Relaxed structures from a DFT study of the reaction Ga(CH3)3(g) + H* → Ga(CH3)2* + CH4(g) (exchange with a surface group; the molecule's C atom bonds to the surface group's H atom, and the rest of the molecule stays on the surface) at a surface P atom on H-covered In0.5Ga0.5P(001)-2×2

They can include metastable forms and reference structures, such as a clean host or a free molecule. Learned potentials proposed many of the starting structures, and made any amorphous part.

A slab (C3Ga13H25In12P32), relaxed in r2SCAN+rVV10 with the first 28 atoms held:
85
Lattice="11.3226 0 0 0 11.3226 0 0 0 27.5" pbc="T T F"
H 0.646 0.646 6
H 6.308 0.646 6
H 2.184 2.184 6
H 7.846 2.184 6
H 5.015 5.015 6
H 10.676 5.015 6
H 0.646 6.308 6
H 6.308 6.308 6
H 2.184 7.846 6
H 7.846 7.846 6
H 5.015 10.676 6
H 10.676 10.676 6
P 1.415 1.415 6.929
P 7.077 1.415 6.929
P 4.246 4.246 6.929
P 9.907 4.246 6.929
P 1.415 7.077 6.929
P 7.077 7.077 6.929
P 4.246 9.907 6.929
P 9.907 9.907 6.929
Ga 2.831 0 8.344
In 8.492 0 8.344
Ga 0 2.831 8.344
Ga 5.661 2.831 8.344
In 2.831 5.661 8.344
Ga 8.492 5.661 8.344
In 0 8.492 8.344
In 5.661 8.492 8.344
P 4.235 1.455 9.66
P 1.405 4.129 9.732
P 7.234 4.105 9.651
P 9.933 1.561 9.811
P 9.793 7.076 9.764
P 4.151 7.182 9.825
P 1.477 10.017 9.768
P 7.119 9.901 9.851
Ga 0.031 0.093 11.004
Ga 2.852 2.804 11.005
In 5.745 5.637 10.991
Ga 8.581 8.595 11.09
In 11.32 5.631 11.249
In 5.691 0.086 11.326
Ga 8.548 2.889 11.286
In 2.841 8.63 11.438
P 1.503 1.389 12.29
P 4.224 4.16 12.331
P 7.153 7.233 12.337
P 9.982 10.01 12.315
P 7.18 1.57 12.824
P 9.837 4.25 12.784
P 1.455 7.011 12.878
P 4.37 9.939 12.991
Ga 5.459 2.962 13.933
Ga 3.09 5.549 13.858
Ga 5.848 8.338 13.921
Ga 8.759 11.303 13.876
In 0.092 2.649 13.983
In 8.479 5.983 14.084
In 11.144 8.588 14.14
In 2.841 0.295 14.168
P 7.72 9.384 15.031
P 2.243 3.681 15.142
P 6.328 4.928 15.074
P 4.819 6.556 15.133
P 0.665 10.739 15.313
P 10.322 0.883 15.445
P 3.861 2.179 15.52
P 9.23 7.849 15.657
H 2.132 8.252 15.886
H 1.504 6.652 16.332
H 7.305 9.851 16.3
H 6.457 4.614 16.446
H 1.961 4.114 16.458
C 2.032 7.533 16.708
H 0.899 10.434 16.672
H 4.782 9.538 17.056
Ga 3.867 7.139 17.413
H 1.409 7.992 17.481
C 4.899 8.778 17.835
H 3.86 4.588 17.941
H 5.965 8.567 17.952
C 4.161 5.496 18.469
H 5.211 5.389 18.749
H 4.547 9.217 18.772
H 3.581 5.545 19.395

A slab (C3Ga13H25In12P32), relaxed in r2SCAN+rVV10 with the first 28 atoms held:
85
Lattice="11.3226 0 0 0 11.3226 0 0 0 27.5" pbc="T T F"
H 0.646 0.646 6
H 6.308 0.646 6
H 2.184 2.184 6
H 7.846 2.184 6
H 5.015 5.015 6
H 10.676 5.015 6
H 0.646 6.308 6
H 6.308 6.308 6
H 2.184 7.846 6
H 7.846 7.846 6
H 5.015 10.676 6
H 10.676 10.676 6
P 1.415 1.415 6.929
P 7.077 1.415 6.929
P 4.246 4.246 6.929
P 9.907 4.246 6.929
P 1.415 7.077 6.929
P 7.077 7.077 6.929
P 4.246 9.907 6.929
P 9.907 9.907 6.929
Ga 2.831 0 8.344
In 8.492 0 8.344
Ga 0 2.831 8.344
Ga 5.661 2.831 8.344
In 2.831 5.661 8.344
Ga 8.492 5.661 8.344
In 0 8.492 8.344
In 5.661 8.492 8.344
P 4.234 1.458 9.669
P 1.409 4.128 9.733
P 7.235 4.104 9.65
P 9.935 1.56 9.801
P 9.799 7.072 9.772
P 4.149 7.182 9.818
P 7.118 9.904 9.848
P 1.477 10.019 9.772
Ga 0.037 0.108 11
Ga 2.851 2.808 11.021
In 5.735 5.632 10.984
Ga 8.572 8.59 11.085
In 5.695 0.084 11.333
Ga 8.557 2.883 11.277
In 0.007 5.622 11.26
In 2.849 8.629 11.436
P 1.483 1.411 12.307
P 4.223 4.17 12.346
P 7.129 7.239 12.325
P 9.964 10.033 12.296
P 7.189 1.575 12.824
P 9.853 4.221 12.776
P 1.487 6.995 12.89
P 4.379 9.927 12.99
Ga 5.473 2.973 13.934
Ga 3.148 5.568 13.919
Ga 5.801 8.275 13.943
Ga 8.763 11.316 13.888
In 8.433 5.912 14.024
In 11.189 8.626 14.049
In 2.857 0.3 14.14
In 0.097 2.66 14.055
P 7.688 9.391 15.015
P 6.302 4.946 15.088
P 2.275 3.67 15.168
P 4.802 6.578 15.285
P 0.7 10.718 15.307
P 10.339 0.844 15.477
P 3.888 2.158 15.511
P 9.229 7.844 15.467
H 11.07 5.325 15.923
H 7.353 9.802 16.328
H 9.566 4.503 16.411
H 6.538 4.582 16.434
H 2.001 4.075 16.493
H 0.927 10.364 16.656
C 10.411 5.101 16.771
H 10.976 4.471 17.466
H 0.829 7.93 17.592
Ga 9.835 6.785 17.708
H 7.319 6.308 18.089
C 0.007 7.929 18.314
H 11.008 8.96 18.475
C 8.119 6.759 18.679
H 7.805 7.767 18.958
H 0.409 7.558 19.262
H 8.219 6.179 19.601

A slab (C3Ga13H25In12P32), relaxed in r2SCAN+rVV10 with the first 28 atoms held:
85
Lattice="11.3226 0 0 0 11.3226 0 0 0 27.5" pbc="T T F"
H 0.646 0.646 6
H 6.308 0.646 6
H 2.184 2.184 6
H 7.846 2.184 6
H 5.015 5.015 6
H 10.676 5.015 6
H 0.646 6.308 6
H 6.308 6.308 6
H 2.184 7.846 6
H 7.846 7.846 6
H 5.015 10.676 6
H 10.676 10.676 6
P 1.415 1.415 6.929
P 7.077 1.415 6.929
P 4.246 4.246 6.929
P 9.907 4.246 6.929
P 1.415 7.077 6.929
P 7.077 7.077 6.929
P 4.246 9.907 6.929
P 9.907 9.907 6.929
Ga 2.831 0 8.344
In 8.492 0 8.344
Ga 0 2.831 8.344
Ga 5.661 2.831 8.344
In 2.831 5.661 8.344
Ga 8.492 5.661 8.344
In 0 8.492 8.344
In 5.661 8.492 8.344
P 4.234 1.457 9.67
P 1.41 4.128 9.733
P 7.235 4.103 9.65
P 9.935 1.559 9.8
P 9.799 7.072 9.772
P 4.149 7.182 9.818
P 7.118 9.904 9.848
P 1.477 10.019 9.773
Ga 0.037 0.108 11.001
Ga 2.851 2.808 11.021
In 5.736 5.633 10.985
Ga 8.571 8.59 11.085
In 5.695 0.083 11.334
Ga 8.556 2.882 11.275
In 0.007 5.622 11.259
In 2.85 8.629 11.437
P 1.482 1.413 12.308
P 4.224 4.17 12.345
P 7.129 7.24 12.326
P 9.964 10.032 12.296
P 7.188 1.575 12.826
P 9.851 4.22 12.773
P 1.487 6.994 12.89
P 4.379 9.926 12.992
Ga 5.473 2.973 13.935
Ga 3.148 5.568 13.917
Ga 5.803 8.275 13.945
Ga 8.763 11.314 13.89
In 8.433 5.91 14.023
In 11.187 8.624 14.047
In 2.856 0.3 14.14
In 0.095 2.662 14.058
P 7.691 9.387 15.02
P 6.301 4.947 15.087
P 2.274 3.673 15.167
P 4.8 6.579 15.284
P 0.699 10.717 15.305
P 10.339 0.843 15.477
P 3.886 2.159 15.511
P 9.233 7.838 15.47
H 10.996 5.247 15.859
H 7.355 9.798 16.332
H 9.496 4.473 16.432
H 6.539 4.588 16.434
H 2.002 4.085 16.492
C 10.375 5.049 16.741
H 0.925 10.36 16.654
H 10.958 4.412 17.414
H 0.924 7.825 17.41
Ga 9.907 6.76 17.689
H 7.397 6.41 18.206
C 0.172 7.821 18.204
H 11.241 8.855 18.446
C 8.252 6.807 18.757
H 0.641 7.383 19.09
H 8.01 7.824 19.071
H 8.374 6.205 19.661

A slab (C2Ga13H21In12P32), relaxed in r2SCAN+rVV10 with the first 28 atoms held:
80
Lattice="11.3226 0 0 0 11.3226 0 0 0 27.5" pbc="T T F"
H 0.646 0.646 6
H 6.308 0.646 6
H 2.184 2.184 6
H 7.846 2.184 6
H 5.015 5.015 6
H 10.676 5.015 6
H 0.646 6.308 6
H 6.308 6.308 6
H 2.184 7.846 6
H 7.846 7.846 6
H 5.015 10.676 6
H 10.676 10.676 6
P 1.415 1.415 6.929
P 7.077 1.415 6.929
P 4.246 4.246 6.929
P 9.907 4.246 6.929
P 1.415 7.077 6.929
P 7.077 7.077 6.929
P 4.246 9.907 6.929
P 9.907 9.907 6.929
Ga 2.831 0 8.344
In 8.492 0 8.344
Ga 0 2.831 8.344
Ga 5.661 2.831 8.344
In 2.831 5.661 8.344
Ga 8.492 5.661 8.344
In 0 8.492 8.344
In 5.661 8.492 8.344
P 4.234 1.458 9.662
P 1.405 4.134 9.738
P 7.234 4.104 9.653
P 9.933 1.563 9.805
P 9.798 7.075 9.766
P 4.15 7.181 9.822
P 1.479 10.014 9.768
P 7.114 9.905 9.851
Ga 0.035 0.099 10.991
Ga 2.856 2.81 11.012
In 5.74 5.638 10.993
Ga 8.574 8.592 11.08
In 5.697 0.101 11.331
Ga 8.554 2.886 11.291
In 11.313 5.626 11.263
In 2.847 8.629 11.436
P 1.503 1.389 12.285
P 4.254 4.138 12.343
P 7.166 7.219 12.329
P 9.97 10.022 12.294
P 7.179 1.579 12.829
P 9.824 4.258 12.788
P 1.469 7.014 12.896
P 4.367 9.942 12.99
Ga 3.083 5.507 13.833
Ga 5.877 8.362 13.882
Ga 8.75 11.319 13.857
In 0.071 2.644 13.962
Ga 5.551 3.067 14.004
In 8.331 5.87 14.129
In 11.095 8.584 14.092
In 2.842 0.309 14.165
P 4.951 6.447 15.041
P 7.735 9.376 15.02
P 2.237 3.66 15.138
P 0.654 10.727 15.29
P 10.315 0.874 15.432
P 6.408 4.8 15.402
P 3.868 2.182 15.509
P 9.214 7.81 15.612
H 2.691 8.852 16.146
H 7.311 9.847 16.287
H 1.935 4.106 16.449
H 0.878 10.437 16.654
Ga 3.98 6.903 17.093
C 3.156 8.671 17.119
H 3.926 9.436 17.256
H 2.408 8.787 17.903
H 4.247 4.549 18.02
C 4.03 5.523 18.458
H 3.088 5.487 19.006
H 4.826 5.756 19.171
